Relaxed structures from a DFT study of Si on Ga's site at the As core of the 90° Shockley partial in GaAs (F-43m)

They can include metastable forms and reference structures, such as a clean host or a free molecule. Learned potentials proposed many of the starting structures, and made any amorphous part.

The defect in the dipole's cell (As288Ga287Si, charge -3), relaxed in r2SCAN:
576
Lattice="19.6274 -19.6999 0.0151 21.968 19.6999 -0.0305 0 0 16.0337" pbc="T T T"
As 20.432 -16.828 0.014
Ga 22.72 -15.995 0.013
As 15.647 -13.592 0.01
As 22.621 -13.538 0.008
Ga 17.97 -12.746 0.012
As 10.975 -10.3 0.015
As 17.952 -10.28 0.008
Ga 20.274 -9.45 0.005
As 20.314 -6.99 0.006
Ga 22.633 -6.156 0.001
Ga 29.501 -6.181 0
Ga 8.601 -6.126 0.015
As 29.564 -3.751 0.001
As 36.227 -3.796 0.018
As 8.511 -3.666 0.017
As 22.749 -3.701 0.003
Ga 3.823 -2.866 0.014
Ga 18.186 -2.879 0.001
Ga 25.069 -2.863 -0.005
As 18.52 -0.433 0
As 25.339 -0.413 -0.003
As 38.182 -0.417 0.007
Si 35.87 0.255 0.02
Ga 1.134 0.416 0.024
As 35.432 2.67 -0.003
As 28.102 2.847 0
As 21.13 2.864 -0.004
Ga 30.519 3.6 0.031
Ga 37.729 3.639 -0.015
Ga 23.465 3.697 -0.001
Ga 16.638 3.752 -0.003
As 30.569 6.092 0.014
As 16.709 6.186 -0.003
As 23.579 6.156 -0.005
Ga 32.922 6.89 -0.008
Ga 19.004 6.992 -0.009
Ga 25.911 6.973 0
As 19.026 9.437 -0.009
As 25.946 9.436 -0.006
Ga 14.431 10.23 0.007
Ga 21.323 10.264 -0.012
Ga 28.274 10.255 0.001
As 14.404 12.66 0.029
As 21.288 12.717 -0.016
As 28.251 12.722 -0.01
Ga 16.688 13.475 -0.002
Ga 23.589 13.542 -0.016
As 23.49 15.996 -0.023
Ga 18.83 16.792 -0.009
Ga 31.845 -2.903 0.052
As 32.286 -0.534 0.142
As 3.473 -0.414 0.081
Ga 7.919 0.402 0.057
Ga 13.882 0.622 0.272
Ga 11.641 0.615 1.306
Ga 12.178 -6.065 1.941
As 12.241 -3.579 1.852
As 10.965 2.938 1.895
Ga 8.707 7.035 1.942
As 16.98 -16.829 2.024
Ga 19.28 -15.995 2.021
As 19.164 -13.541 2.013
As 26.05 -13.494 1.987
Ga 14.45 -12.786 2.018
Ga 21.468 -12.717 2.01
As 14.458 -10.293 2.006
As 21.436 -10.263 2.007
As 28.315 -10.234 1.982
Ga 16.789 -9.453 2.014
Ga 30.627 -9.464 1.991
Ga 9.818 -9.416 2.021
Ga 23.738 -9.427 2.005
As 16.834 -6.981 2.019
As 23.768 -6.978 2.004
As 30.626 -7.04 1.99
As 9.832 -6.916 2.012
Ga 19.17 -6.163 2.013
Ga 26.076 -6.159 1.995
As 5.037 -3.669 2.026
As 19.296 -3.702 2.021
As 26.166 -3.711 1.995
Ga 21.634 -2.865 2.01
Ga 28.473 -2.898 1.988
Ga 35.144 -2.872 2.01
Ga 14.682 -2.818 1.979
As 28.729 -0.452 1.959
As 34.751 -0.457 1.967
As 21.909 -0.414 2.02
Ga 17.491 0.404 2.032
Ga 24.246 0.427 2.002
Ga 39.319 0.424 2.008
As 31.686 2.708 2.042
As 4.242 2.876 2.002
As 17.709 2.862 2.001
As 24.604 2.873 2.008
Ga 34.131 3.456 2.018
Ga 20.013 3.692 2.005
Ga 26.981 3.677 2.018
Ga 6.494 3.764 1.961
Ga 13.207 3.829 1.966
As 34.1 5.996 1.982
As 20.125 6.149 1.997
As 27.071 6.147 2.008
As 13.267 6.248 1.994
Ga 29.428 6.933 2.027
Ga 15.573 6.993 2
Ga 22.435 6.983 1.999
As 15.583 9.426 2.004
As 22.474 9.442 1.994
As 29.458 9.425 2.006
Ga 17.877 10.24 1.999
Ga 24.789 10.271 1.996
As 17.845 12.68 1.998
As 24.768 12.733 1.992
Ga 20.124 13.527 1.987
Ga 27.085 13.569 1.996
As 20.027 15.98 1.982
Ga 22.303 16.813 1.98
As 22.002 19.271 1.981
Ga 32.905 -6.196 2.053
As 32.883 -3.766 2.094
Ga 7.356 -2.793 2.064
As 15.201 -0.405 2.06
Ga 31.114 0.248 2.136
Ga 4.668 0.428 2.068
As 7.05 -0.336 2.204
As 11.75 -0.363 3.632
Ga 11.193 -2.755 3.912
Ga 35.988 0.378 3.863
Ga 9.855 3.815 3.925
As 9.847 6.247 3.939
As 20.44 -16.826 4.026
Ga 22.73 -15.994 4.025
As 15.683 -13.546 4.019
As 22.619 -13.542 4.015
Ga 17.998 -12.721 4.019
Ga 24.909 -12.712 4.007
As 10.981 -10.294 4.016
As 17.972 -10.262 4.015
As 24.869 -10.266 4.006
Ga 27.166 -9.456 3.992
Ga 13.299 -9.411 4.001
Ga 20.289 -9.44 4.012
As 20.329 -6.984 4.012
As 27.168 -7.026 3.999
As 13.321 -6.916 3.982
Ga 29.478 -6.29 3.991
Ga 15.676 -6.122 4.021
Ga 22.644 -6.15 4.008
Ga 8.679 -6.012 4.023
As 29.479 -3.883 3.979
As 36.266 -3.755 3.999
As 15.771 -3.653 4.033
As 22.763 -3.697 4.008
As 8.707 -3.501 4.03
Ga 3.799 -2.875 4.019
Ga 18.153 -2.858 4.023
Ga 25.083 -2.869 4.001
As 3.468 -0.419 4.02
As 25.343 -0.419 4.004
As 38.299 -0.436 4.023
Ga 1.15 0.419 4.005
Ga 14.047 0.395 4.047
Ga 20.829 0.417 4.05
Ga 27.671 0.374 3.96
As 28.144 2.817 4.019
As 35.456 2.813 4.009
As 14.276 2.872 3.955
As 21.136 2.868 4.011
As 7.573 3.006 3.992
Ga 16.574 3.681 3.997
Ga 23.47 3.704 4.009
Ga 37.75 3.696 3.993
As 16.679 6.134 3.999
As 30.594 6.06 4.038
As 23.587 6.167 4.003
Ga 32.94 6.899 3.988
Ga 12.138 7.038 3.996
Ga 18.98 6.958 4
Ga 25.92 6.994 4.003
As 19.016 9.408 3.997
As 12.133 9.464 3.997
As 25.967 9.464 3.999
Ga 14.442 10.23 4.006
Ga 21.312 10.251 3.997
Ga 28.302 10.301 3.999
As 14.426 12.658 4.015
As 21.283 12.705 3.992
As 28.31 12.786 3.995
Ga 16.701 13.504 3.998
Ga 23.581 13.534 3.993
As 23.475 15.987 3.989
Ga 18.891 16.806 3.997
Ga 31.716 -3.015 4.115
As 18.489 -0.412 4.089
Ga 30.59 3.551 4.059
Ga 8.079 0.617 4.291
As 31.239 -0.621 4.534
Ga 10.314 0.607 5.33
As 28.945 -0.579 5.804
As 34.912 -0.468 5.855
As 10.938 2.933 5.906
As 16.975 -16.828 6.036
Ga 19.275 -15.996 6.035
As 19.166 -13.539 6.027
As 26.044 -13.494 6.026
Ga 14.501 -12.719 6.02
Ga 21.471 -12.718 6.024
As 21.437 -10.262 6.019
As 14.483 -10.247 6.006
As 28.313 -10.243 5.997
Ga 30.616 -9.453 6.019
Ga 9.82 -9.414 6.02
Ga 16.812 -9.433 6.017
Ga 23.739 -9.43 6.009
As 16.853 -6.971 6.012
As 23.768 -6.981 6.013
As 30.614 -7.028 6.019
As 9.831 -6.917 6.024
Ga 32.919 -6.265 6.04
Ga 19.188 -6.156 6.016
Ga 26.077 -6.175 6.007
Ga 12.175 -6.065 6.006
As 5.011 -3.697 6.016
As 19.316 -3.701 6.013
As 26.159 -3.731 6.009
As 12.227 -3.574 6.005
Ga 28.467 -2.969 5.972
Ga 21.655 -2.866 6.016
Ga 35.115 -2.93 5.983
Ga 7.316 -2.814 6.015
As 21.972 -0.418 6.029
Ga 24.298 0.429 6.021
Ga 39.379 0.426 6.013
As 4.233 2.88 6.021
As 17.681 2.861 6.011
As 24.615 2.88 6.01
Ga 13.228 3.726 5.968
Ga 19.999 3.685 6.008
Ga 26.984 3.689 5.994
Ga 34.247 3.658 6.018
Ga 6.496 3.765 6.022
As 20.117 6.144 6.007
As 34.153 6.129 6.002
As 13.253 6.176 5.986
As 27.074 6.157 6.005
Ga 8.709 7.02 5.961
Ga 15.555 6.966 5.999
Ga 22.428 6.978 6.003
Ga 29.426 6.957 6.012
As 15.578 9.404 6.003
As 22.469 9.436 6.002
As 29.456 9.441 6.004
Ga 17.873 10.226 5.997
Ga 24.784 10.262 6
As 17.853 12.668 5.989
As 24.758 12.72 5.997
Ga 20.133 13.522 6
Ga 27.072 13.55 5.992
As 20.046 15.972 5.998
Ga 22.319 16.821 6.003
As 22.075 19.285 6.015
As 32.892 -3.843 6.068
Ga 14.635 -2.787 6.06
As 6.764 -0.401 6.096
Ga 4.485 0.416 6.063
Ga 17.302 0.416 6.082
As 31.919 2.787 6.079
As 14.912 -0.334 6.202
Ga 32.639 0.387 6.249
As 10.204 -0.388 7.637
Ga 10.818 -2.779 7.914
Ga 27.903 0.404 7.922
Ga 35.952 0.359 7.878
Ga 9.87 3.783 7.927
As 20.436 -16.826 8.047
Ga 22.722 -15.992 8.039
As 15.675 -13.546 8.031
As 22.625 -13.534 8.03
Ga 17.992 -12.72 8.033
Ga 24.906 -12.666 8.019
As 10.981 -10.269 8.033
As 17.969 -10.257 8.027
As 24.883 -10.224 8.017
Ga 13.311 -9.43 8.015
Ga 20.288 -9.435 8.025
Ga 27.188 -9.413 8.002
As 13.354 -6.953 7.991
As 20.329 -6.976 8.025
As 27.214 -6.97 8.012
Ga 29.524 -6.169 8.024
Ga 8.602 -6.126 8.032
Ga 15.702 -6.147 8.019
Ga 22.649 -6.146 8.021
As 36.257 -3.798 7.974
As 8.51 -3.666 8.036
As 15.829 -3.69 8.014
As 22.775 -3.689 8.022
As 29.584 -3.721 8.014
Ga 3.829 -2.867 8.04
Ga 18.189 -2.873 8.022
Ga 25.104 -2.853 8.014
As 18.523 -0.428 8.021
As 25.491 -0.413 7.967
As 38.266 -0.442 7.99
Ga 20.848 0.416 8.013
As 35.441 2.802 8.016
As 7.629 2.884 8.002
As 21.131 2.868 8.012
As 28.181 2.855 7.974
As 14.351 3.004 8.006
Ga 30.599 3.603 8.036
Ga 23.465 3.703 8.007
Ga 37.745 3.69 8.016
Ga 16.633 3.755 8.014
As 30.597 6.098 8.007
As 9.839 6.218 7.961
As 16.705 6.189 8.01
As 23.577 6.162 8.009
Ga 32.937 6.934 8.008
Ga 12.135 7.003 7.989
Ga 19 6.994 8.01
Ga 25.91 6.977 8.006
As 12.131 9.433 7.999
As 19.025 9.438 8.009
As 25.946 9.44 8.007
Ga 14.44 10.202 8.009
Ga 21.323 10.263 8.007
Ga 28.274 10.262 8.008
As 14.425 12.627 8.022
As 21.293 12.713 8.007
As 28.25 12.727 8.003
Ga 16.703 13.468 7.986
Ga 23.593 13.541 8.007
As 23.497 15.994 8.007
Ga 18.873 16.794 7.992
Ga 31.914 -3.013 8.133
As 3.495 -0.413 8.119
Ga 1.166 0.419 8.081
Ga 7.915 0.401 8.078
Ga 13.877 0.622 8.29
As 32.475 -0.623 8.514
Ga 11.638 0.614 9.324
As 34.743 -0.627 9.746
As 12.241 -3.577 9.871
As 10.964 2.937 9.913
As 16.966 -16.836 10.048
Ga 19.267 -15.996 10.048
As 19.162 -13.541 10.037
As 26.047 -13.494 10.008
Ga 14.452 -12.771 10.034
Ga 21.468 -12.715 10.032
As 14.461 -10.281 10.027
As 21.441 -10.258 10.027
As 28.307 -10.238 10.004
Ga 30.612 -9.468 10.017
Ga 9.82 -9.412 10.045
Ga 16.793 -9.447 10.033
Ga 23.745 -9.419 10.025
As 16.839 -6.975 10.038
As 23.783 -6.968 10.023
As 30.607 -7.043 10.027
As 9.833 -6.913 10.034
Ga 19.176 -6.158 10.03
Ga 12.179 -6.063 9.963
Ga 26.093 -6.143 10.017
As 19.307 -3.697 10.036
As 26.202 -3.692 10.017
Ga 35.122 -3.042 9.985
Ga 21.649 -2.859 10.024
Ga 28.521 -2.888 10.033
Ga 14.681 -2.816 9.998
As 21.962 -0.411 10.016
As 28.831 -0.441 9.997
Ga 17.488 0.408 10.048
Ga 24.327 0.421 9.979
Ga 39.279 0.409 10.025
As 4.244 2.875 10.026
As 17.707 2.867 10.017
As 24.621 2.874 9.999
Ga 34.11 3.52 10.011
Ga 20.012 3.697 10.019
Ga 26.994 3.671 9.995
Ga 6.494 3.764 9.982
Ga 13.206 3.828 9.984
As 34.093 6.038 10.006
As 27.079 6.145 10.001
As 13.267 6.246 10.012
As 20.123 6.154 10.015
Ga 8.704 7.032 9.963
Ga 15.574 6.99 10.017
Ga 22.435 6.985 10.015
Ga 29.429 6.951 10.015
As 15.583 9.42 10.02
As 22.473 9.444 10.015
As 29.458 9.437 10.009
Ga 17.872 10.245 10.013
Ga 24.789 10.27 10.013
As 17.837 12.688 10.011
As 24.768 12.731 10.014
Ga 20.121 13.523 10.008
Ga 27.086 13.567 10.016
As 20.022 15.971 10.002
Ga 22.295 16.814 10.004
As 21.978 19.27 10.017
Ga 32.918 -6.324 10.062
As 32.894 -3.928 10.132
As 5.038 -3.672 10.051
Ga 7.356 -2.795 10.086
As 15.2 -0.403 10.076
Ga 4.673 0.426 10.105
As 31.671 2.77 10.081
As 7.053 -0.337 10.23
Ga 31.144 0.334 10.301
As 11.751 -0.364 11.651
Ga 11.194 -2.755 11.931
Ga 9.857 3.813 11.943
As 20.442 -16.828 12.044
Ga 22.731 -15.991 12.044
As 15.646 -13.588 12.036
As 22.621 -13.537 12.035
Ga 17.969 -12.746 12.037
Ga 24.913 -12.7 12.026
As 10.98 -10.301 12.045
As 17.959 -10.281 12.032
As 24.881 -10.249 12.025
Ga 13.295 -9.417 12.026
Ga 20.28 -9.449 12.03
Ga 27.178 -9.424 12.014
As 20.328 -6.99 12.028
As 27.198 -6.984 12.023
As 13.321 -6.92 12.002
Ga 29.504 -6.192 12.031
Ga 15.674 -6.125 12.04
Ga 22.645 -6.148 12.025
Ga 8.679 -6.014 12.044
As 29.562 -3.76 12.039
As 36.237 -3.764 12.038
As 15.772 -3.655 12.048
As 22.774 -3.694 12.022
Ga 3.791 -2.877 12.041
Ga 18.154 -2.858 12.035
Ga 25.099 -2.858 12.021
As 38.078 -0.453 11.954
As 3.448 -0.421 12.047
As 25.384 -0.409 12.005
Ga 35.626 0.287 12.026
Ga 1.119 0.412 12.037
Ga 20.847 0.415 12.041
Ga 27.721 0.417 12
As 35.356 2.755 12.004
As 14.279 2.872 11.972
As 21.143 2.867 12.018
As 28.114 2.86 12.022
As 7.576 3.003 12.01
Ga 37.685 3.644 12.007
Ga 16.575 3.685 12.016
Ga 23.479 3.698 12.011
As 16.679 6.139 12.021
As 30.568 6.118 12.038
As 9.846 6.244 11.956
As 23.592 6.162 12.013
Ga 32.93 6.888 12.028
Ga 12.136 7.034 12.013
Ga 18.979 6.964 12.018
Ga 25.926 6.984 12.01
As 19.01 9.417 12.017
As 12.131 9.457 12.015
As 25.97 9.456 12.011
Ga 14.445 10.205 12.034
Ga 21.308 10.253 12.018
Ga 28.302 10.295 12.015
As 21.274 12.708 12.017
As 28.311 12.781 12.012
Ga 16.687 13.498 12.018
Ga 23.574 13.532 12.014
As 23.465 15.986 12.012
Ga 18.854 16.809 11.996
As 8.708 -3.503 12.051
Ga 31.838 -2.911 12.104
As 18.5 -0.413 12.093
Ga 14.048 0.396 12.064
Ga 30.519 3.642 12.078
As 14.427 12.621 12.054
As 32.299 -0.549 12.187
Ga 8.085 0.616 12.313
Ga 10.318 0.608 13.349
As 10.942 2.934 13.924
As 16.951 -16.846 14.031
Ga 19.26 -16.01 14.041
As 19.152 -13.553 14.041
As 26.046 -13.493 14.042
Ga 14.437 -12.798 14.038
Ga 21.46 -12.723 14.039
As 14.455 -10.303 14.024
As 21.432 -10.266 14.035
As 28.313 -10.241 14.013
Ga 16.786 -9.466 14.033
Ga 9.819 -9.42 14.044
Ga 23.737 -9.424 14.026
Ga 30.612 -9.447 14.03
As 16.84 -6.996 14.027
As 23.771 -6.974 14.03
As 30.612 -7.024 14.036
As 9.831 -6.921 14.044
Ga 19.175 -6.171 14.029
Ga 12.174 -6.068 14.025
Ga 26.08 -6.148 14.026
As 5.011 -3.702 14.032
As 19.307 -3.712 14.024
As 26.178 -3.7 14.031
As 12.229 -3.577 14.022
Ga 21.647 -2.873 14.024
Ga 28.489 -2.882 14.035
Ga 7.316 -2.815 14.032
As 21.96 -0.424 14.029
As 28.765 -0.444 14.013
Ga 24.281 0.428 14.012
Ga 39.216 0.396 13.967
As 4.238 2.88 14.035
As 17.687 2.86 14.026
As 24.601 2.877 14.024
Ga 34.073 3.433 14.029
Ga 13.231 3.726 13.986
Ga 20.007 3.682 14.02
Ga 26.963 3.693 14.028
Ga 6.499 3.766 14.037
As 34.09 5.982 14.034
As 20.12 6.143 14.021
As 13.256 6.174 14.002
As 27.066 6.159 14.025
Ga 8.709 7.022 13.976
Ga 15.556 6.969 14.026
Ga 22.435 6.972 14.018
Ga 29.415 6.964 14.042
As 15.576 9.407 14.04
As 22.471 9.431 14.018
As 29.452 9.444 14.027
Ga 17.868 10.236 14.02
Ga 24.786 10.254 14.016
As 17.834 12.68 14.02
As 24.757 12.714 14.012
Ga 20.112 13.535 14.02
Ga 27.072 13.543 14.01
As 20.008 15.992 14.014
Ga 22.289 16.824 14.015
As 21.965 19.281 14.014
Ga 32.911 -6.249 14.062
As 32.895 -3.847 14.091
Ga 35.125 -2.916 14.062
Ga 14.637 -2.788 14.075
As 6.764 -0.402 14.111
Ga 4.486 0.415 14.075
Ga 17.311 0.415 14.091
As 31.64 2.704 14.068
As 34.687 -0.513 14.154
As 14.918 -0.335 14.217
Ga 31.146 0.206 14.16
As 10.207 -0.389 15.653
Ga 10.819 -2.78 15.929
Ga 9.872 3.785 15.942
Ga 24.902 -12.671 16.033
As 24.876 -10.231 16.031
Ga 13.301 -9.45 16.029
Ga 27.18 -9.421 16.016
As 13.35 -6.968 16.006
As 27.198 -6.982 16.026
Ga 15.696 -6.157 16.033
As 15.826 -3.697 16.029
Ga 20.843 0.413 16.022
Ga 27.673 0.407 15.993
As 7.631 2.885 16.017
As 14.355 3.004 16.023
As 9.841 6.219 15.975
Ga 12.137 7.003 16.002
As 12.133 9.433 16.007
